Relaxed point defects in Y2TiO5 (Pnma)

Each is one defect in a periodic cell, named by the atoms that it adds and removes. Nearby atoms may have rearranged, and its site needn't be the most stable one. Unless it was free, the lattice is the bulk crystal's, which may come from another functional.

One interstitial Mg atom (MgO60Ti12Y24), loosely relaxed in r2SCAN:
97
Lattice="10.3399 0 0 0 11.0615 0 0 0 11.2424" pbc="T T T"
O 2.09 8.399 0.444
O 2.102 0.778 0.479
O 2.284 4.633 0.503
Y 3.747 2.794 0.618
Y 3.793 10.117 0.596
Y 3.883 6.409 0.726
O 5.03 0.913 1.155
O 5.115 4.573 1.186
O 5.076 8.299 1.178
O 7.832 0.913 1.306
Ti 8.533 2.752 1.341
O 7.919 4.598 1.315
O 7.861 8.293 1.312
Ti 8.449 10.136 1.327
Ti 8.547 6.445 1.367
O 10.255 10.131 1.574
O 10.258 2.746 1.78
O 10.263 6.443 1.829
Y 1.183 4.597 2.501
Y 1.2 0.944 2.551
O 2.528 2.747 2.562
O 2.535 6.453 2.57
Y 1.201 8.245 2.563
O 2.483 10.12 2.592
O 7.675 2.744 3.035
O 7.666 6.446 3.046
O 7.667 10.14 3.043
Y 6.329 0.924 3.119
Y 6.382 4.588 3.131
Y 6.352 8.285 3.132
O 5.108 2.767 3.894
O 5.108 6.43 3.857
O 5.092 10.128 3.859
O 2.747 0.919 4.313
Ti 3.371 2.772 4.284
O 2.724 4.601 4.289
Ti 3.378 6.426 4.289
O 2.743 8.269 4.318
Ti 3.359 10.124 4.274
O 10.254 0.885 4.413
O 10.264 8.309 4.424
O 10.28 4.595 4.456
Y 8.928 2.75 4.976
Y 8.918 6.444 4.987
Y 8.896 10.129 4.991
O 7.46 0.92 5.12
O 7.513 4.582 5.123
O 7.482 8.293 5.122
O 2.845 2.786 6.092
O 2.871 6.422 6.098
O 2.835 10.116 6.096
Y 1.401 0.911 6.225
Y 1.401 8.278 6.248
Y 1.391 4.601 6.292
O 0.058 2.705 6.785
O 0.043 6.472 6.777
O 0.043 10.136 6.759
O 7.607 2.751 6.921
O 7.539 6.44 6.879
O 7.554 10.136 6.902
Ti 6.935 0.924 6.956
Ti 6.996 4.61 6.968
Ti 6.964 8.267 6.963
O 5.208 0.92 7.384
O 5.25 4.578 7.356
O 5.228 8.305 7.388
O 2.634 0.958 8.111
Y 3.969 2.796 8.129
Y 4.086 6.426 8.098
Y 3.915 10.116 8.146
O 2.638 4.647 8.206
O 2.603 8.208 8.171
O 7.861 4.626 8.648
O 7.856 8.257 8.633
Y 9.095 10.134 8.646
O 7.791 0.915 8.654
Y 9.153 2.752 8.73
Y 9.366 6.45 8.873
O 0.042 4.46 9.426
O 0.067 0.775 9.622
O 0.034 8.677 9.748
Ti 1.845 1.03 9.814
Ti 1.774 7.897 9.826
Ti 1.781 4.823 9.905
O 2.46 10.226 9.901
O 2.508 2.772 9.959
O 2.905 6.412 10.021
O 5.262 2.78 10.055
O 5.432 6.425 10.052
O 5.244 10.115 10.054
Y 6.548 0.934 10.573
Y 6.639 4.602 10.57
Y 6.611 8.261 10.555
O 8.042 2.737 10.757
O 8.127 6.449 10.782
O 7.995 10.152 10.759
Mg 0.811 10.018 11.092

One interstitial Mg atom (MgO60Ti12Y24, charge +1, atomic moments summing to 0.8 μB), loosely relaxed in r2SCAN:
97
Lattice="10.3399 0 0 0 11.0615 0 0 0 11.2424" pbc="T T T"
O 2.132 0.768 0.463
O 2.315 4.585 0.507
O 2.109 8.424 0.472
Y 3.797 10.107 0.617
Y 3.785 2.768 0.657
Y 3.815 6.41 0.678
O 5.048 0.905 1.163
O 5.106 4.588 1.176
O 5.064 8.276 1.166
O 7.838 0.917 1.311
Ti 8.533 2.757 1.344
O 7.911 4.603 1.305
O 7.851 8.292 1.307
Ti 8.438 10.137 1.339
Ti 8.542 6.447 1.35
O 10.243 10.142 1.607
O 10.264 2.748 1.768
O 10.269 6.44 1.78
Y 1.183 4.594 2.504
Y 1.196 0.943 2.562
O 2.526 2.74 2.561
O 2.53 6.444 2.563
Y 1.206 8.241 2.565
O 2.477 10.127 2.595
O 7.689 2.756 3.044
O 7.688 6.448 3.044
Y 6.339 0.926 3.125
Y 6.381 4.598 3.124
Y 6.346 8.277 3.128
O 7.668 10.134 3.054
O 5.095 10.129 3.848
O 5.113 2.769 3.872
O 5.115 6.427 3.864
O 2.749 0.922 4.311
Ti 3.379 2.767 4.277
O 2.728 4.594 4.285
Ti 3.382 6.423 4.279
O 2.753 8.268 4.314
Ti 3.363 10.128 4.268
O 10.264 0.903 4.427
O 10.267 8.302 4.433
O 10.285 4.595 4.458
Y 8.937 2.755 4.982
Y 8.943 6.446 4.979
Y 8.912 10.134 4.99
O 7.48 0.928 5.127
O 7.51 4.604 5.131
O 7.488 8.279 5.127
O 2.855 2.776 6.091
O 2.864 6.411 6.091
O 2.839 10.128 6.092
Y 1.407 0.91 6.223
Y 1.415 8.283 6.234
Y 1.408 4.598 6.269
O 0.07 2.725 6.824
O 0.07 6.471 6.82
O 0.045 10.135 6.775
O 7.615 2.768 6.932
O 7.625 6.444 6.929
O 7.557 10.135 6.905
Ti 6.956 0.927 6.951
Ti 7.003 4.609 6.957
Ti 6.97 8.276 6.952
O 5.262 4.598 7.349
O 5.228 0.915 7.366
O 5.242 8.277 7.374
O 2.657 0.953 8.129
Y 4.017 2.777 8.097
Y 4.036 6.417 8.097
O 2.659 8.231 8.12
Y 3.953 10.114 8.118
O 2.658 4.593 8.197
O 7.843 8.282 8.647
O 7.82 0.931 8.651
Y 9.153 2.764 8.745
O 7.876 4.622 8.661
Y 9.099 10.142 8.66
Y 9.206 6.473 8.779
O 0.087 4.576 9.498
O 0.076 0.77 9.658
Ti 1.848 0.992 9.814
Ti 1.847 8.081 9.798
O 0.043 8.687 9.777
Ti 1.834 4.605 9.913
O 2.414 10.174 9.878
O 2.506 2.765 9.961
O 2.631 6.371 9.982
O 5.251 2.769 10.054
O 5.306 6.426 10.056
O 5.226 10.126 10.051
Y 6.556 0.928 10.578
Y 6.607 4.604 10.586
Y 6.579 8.272 10.571
O 8.033 2.749 10.754
O 8.066 6.456 10.759
O 7.983 10.15 10.765
Mg 0.776 10.036 11.132

One interstitial Mg atom (MgO120Ti24Y48, charge +2), relaxed in r2SCAN:
193
Lattice="-10.3399 -11.0615 0 10.3399 -11.0615 0 -10.3399 0 11.2424" pbc="T T T"
O 2.32 -17.514 0.499
O 2.322 -13.828 0.494
O -8.195 -13.651 0.468
O -8.195 -10.316 0.468
O 2.323 -10.138 0.493
O 2.32 -6.452 0.499
Y 3.76 -11.983 0.647
Y -6.556 -15.707 0.668
Y 3.76 -15.663 0.65
Y -6.498 -11.984 0.68
Y -6.555 -8.26 0.668
Y 3.76 -8.304 0.65
O -5.239 -17.492 1.188
O -5.278 -13.839 1.181
O 5.102 -13.828 1.19
O -5.277 -10.128 1.181
O 5.102 -10.139 1.19
O -5.239 -6.476 1.188
O -2.436 -17.52 1.312
Ti -1.804 -15.67 1.34
O -2.46 -13.829 1.307
Ti -1.813 -11.983 1.336
O -2.46 -10.137 1.306
O 7.871 -10.144 1.324
Ti -1.803 -8.296 1.34
O -2.436 -6.446 1.312
O -2.469 -2.761 1.324
Ti -1.805 -19.356 1.355
Ti -1.805 -4.61 1.355
Ti -1.891 -0.922 1.365
O -10.424 -11.984 1.639
O -0.066 -15.673 1.727
O -0.076 -11.983 1.73
O -0.065 -8.293 1.727
O -0.071 -19.367 1.77
O -0.071 -4.599 1.77
Y 1.184 -17.511 2.515
Y 1.185 -13.828 2.498
Y 1.185 -10.139 2.498
Y 1.184 -6.456 2.515
O -7.811 -15.654 2.579
O 2.513 -15.676 2.582
Y -9.143 -13.868 2.603
O -7.867 -11.983 2.621
O 2.512 -11.983 2.58
Y -9.144 -10.099 2.603
O -7.81 -8.312 2.579
O 2.514 -8.291 2.582
O -2.646 -15.672 3.046
O -2.664 -11.983 3.039
O -2.645 -8.295 3.046
O -2.652 -19.36 3.053
Y -3.974 -17.513 3.127
Y -3.981 -13.833 3.123
Y -3.981 -10.133 3.123
Y 6.34 -10.128 3.14
Y -3.974 -6.454 3.127
O -2.652 -4.607 3.053
Y -4 -2.777 3.14
O -2.662 -0.922 3.074
O -5.233 -19.347 3.891
O -5.229 -15.675 3.903
O -5.253 -11.983 3.853
O 5.107 -11.984 3.895
O -5.229 -8.292 3.903
O -5.233 -4.62 3.89
O -7.61 -17.505 4.31
Ti -6.963 -15.679 4.307
O -7.604 -13.837 4.347
O 2.744 -13.831 4.303
Ti -6.979 -11.983 4.302
Ti 3.369 -11.983 4.274
O -7.604 -10.13 4.347
O 2.744 -10.136 4.303
Ti -6.963 -8.288 4.306
Ti 3.368 -8.289 4.279
O -7.61 -6.462 4.31
Ti -6.972 -4.616 4.279
O -0.069 -13.829 4.431
O -0.069 -10.137 4.431
O -0.062 -17.504 4.459
O -10.411 -13.816 4.46
O -10.411 -10.151 4.46
O -0.062 -6.463 4.459
Y -1.407 -15.668 4.987
Y -11.764 -11.983 5.028
Y -1.419 -11.983 4.965
Y -11.753 -8.292 4.998
Y -1.406 -8.298 4.987
Y -1.414 -4.614 4.998
O -2.845 -17.512 5.139
O -2.857 -13.832 5.13
O -13.187 -10.135 5.149
O -2.857 -10.134 5.13
O -2.845 -6.454 5.139
O -2.848 -2.77 5.149
O -7.5 -19.347 6.1
O -7.5 -15.683 6.128
O -7.5 -11.984 6.127
O 2.834 -11.984 6.1
O -7.5 -8.284 6.128
O -7.5 -4.62 6.1
Y 1.406 -13.826 6.213
Y 1.407 -10.14 6.214
Y -8.938 -17.518 6.272
Y -8.94 -13.828 6.293
Y -8.94 -10.138 6.293
Y -8.938 -6.449 6.272
O -10.288 -15.675 6.817
O -10.289 -11.983 6.825
O 0.041 -11.983 6.789
O -10.288 -8.292 6.817
O 0.062 -8.331 6.85
O -10.278 -4.573 6.849
O -2.737 -15.673 6.931
Ti -3.386 -13.84 6.949
O -13.095 -11.983 6.946
O -2.786 -11.983 6.911
Ti -3.386 -10.126 6.95
O -13.091 -8.289 6.942
O -2.737 -8.293 6.931
O -2.751 -4.616 6.942
Ti -3.376 -17.512 6.956
Ti -13.716 -13.83 6.968
Ti -13.716 -10.137 6.968
Ti -3.376 -6.455 6.957
O -5.115 -17.503 7.346
O -5.115 -6.463 7.346
O -5.116 -13.839 7.364
O -15.455 -10.139 7.356
O -5.116 -10.127 7.364
O -5.116 -2.767 7.356
Y -6.331 -19.33 8.099
Y -6.37 -15.67 8.138
Y -16.689 -11.983 8.096
Y -6.364 -11.983 8.138
Y -6.37 -8.297 8.138
Y -6.331 -4.637 8.1
O -7.682 -21.176 8.151
O -7.698 -17.527 8.225
O -7.695 -13.827 8.218
O -7.695 -10.14 8.218
O -7.698 -6.44 8.225
O -7.682 -2.79 8.151
Y -1.265 -11.983 8.647
Y -11.538 -15.67 8.746
O -12.867 -13.832 8.669
O -2.505 -13.834 8.654
O -12.867 -10.135 8.669
O -2.505 -10.133 8.654
Y -11.538 -8.297 8.746
Y -1.221 -8.279 8.748
O -2.521 -6.465 8.667
O -12.861 -6.44 8.666
Y -11.561 -4.626 8.748
Y -11.541 -11.983 8.752
O -10.286 -17.52 9.528
O -10.289 -13.825 9.52
O -10.289 -10.142 9.519
O -10.286 -6.446 9.528
O 0.099 -10.382 9.724
O -10.241 -2.522 9.725
Ti -8.477 -21.113 9.827
Ti -8.477 -2.854 9.827
Ti -8.55 -17.477 9.922
O -7.919 -15.665 9.946
Ti -8.553 -13.816 9.916
O -18.253 -11.984 9.886
O -7.911 -11.983 9.945
Ti -8.553 -10.151 9.916
O -7.919 -8.302 9.946
Ti -8.55 -6.489 9.922
O -7.893 -19.348 9.975
O -7.893 -4.619 9.975
O -5.113 -15.67 10.071
O -15.466 -11.983 10.071
O -5.103 -11.983 10.066
O -15.458 -8.29 10.06
O -5.113 -8.295 10.071
O -5.118 -4.615 10.06
Y -14.102 -13.837 10.595
Y -3.781 -13.836 10.606
Y -14.102 -10.13 10.595
Y -3.782 -10.13 10.606
Y -3.765 -6.456 10.611
Y -14.105 -6.449 10.611
O -12.675 -15.677 10.758
O -12.684 -11.983 10.757
O -2.322 -11.983 10.772
O -12.675 -8.29 10.758
O -2.318 -8.31 10.764
O -12.658 -4.595 10.764
Mg -9.56 -0.922 11.172
